GdCuAl4Ge2 (R-3m)

GdCuAl4Ge2 was built from YCuAl4Ge2 (R-3m; itself a constructed crystal) by replacing Y by La, then replacing La by Gd.

How was it computed?
PBEsol: plane-wave DFT, gave the structure
HSE06: hybrid DFT, at the PBEsol geometry
PET-OMat-S: machine-learned potential, relaxed for itself

Computing times, on virtual CPUs of a shared AMD EPYC server
Method | k-points | One run
PBEsol | 10×10×10 | 2.8 min on 1 CPU
r2SCAN | 10×10×10 | 79 s on 2 CPUs
HSE06 | 8×8×8 | 2.5 min on 16 CPUs
PET-OMat-S | n/a | under 1 s on 1 CPU
One run is the wall time to compute the 8-atom cell from scratch, at fixed geometry with those k-points, plus any analysis of its bands, orbitals and charges, which differs between methods.

PBEsol: Without U the 4f levels lie too near the Fermi level. HSE06: An open 4f shell can settle in one of several states, which need not be the lowest. HSE06 tends to make a metal's bands too wide and its moments too large, so a GGA is often nearer to measurement. Bulk GdCuAl4Ge2 was computed with parallel spins. At its relaxed geometry under PBEsol, the lower of two antiparallel starts ends within 15 meV per magnetic atom, so the true order is left open.

Where are the atoms?
data_GdCuAl4Ge2
_symmetry_space_group_name_H-M 'R-3m'
_symmetry_Int_Tables_number 166
_cell_length_a 4.119
_cell_length_b 4.119
_cell_length_c 30.458
_cell_angle_alpha 90
_cell_angle_beta 90
_cell_angle_gamma 120
loop_
_atom_site_label
_atom_site_fract_x
_atom_site_fract_y
_atom_site_fract_z
Al1 0 0 0.19
Al2 0 0 0.4198
Cu1 0 0 0.5
Ge1 0 0 0.277
Gd1 0 0 0

What does the calculation predict?
Formation energy (eV/atom): PBEsol gives −0.384, PET-OMat-S gives −0.350
Spin moment per atom (μB): PBEsol gives 0.88, HSE06 gives 0.88
Volume per atom (Å³): PBEsol gives 18.65, PET-OMat-S gives 19.28
Bulk modulus (GPa): PBEsol gives 86, PET-OMat-S gives 71

It has no band gap in PBEsol. It has none in HSE06 either.

What is known of its stability?
At 0 K, PBEsol finds no imaginary vibration at the zone centre.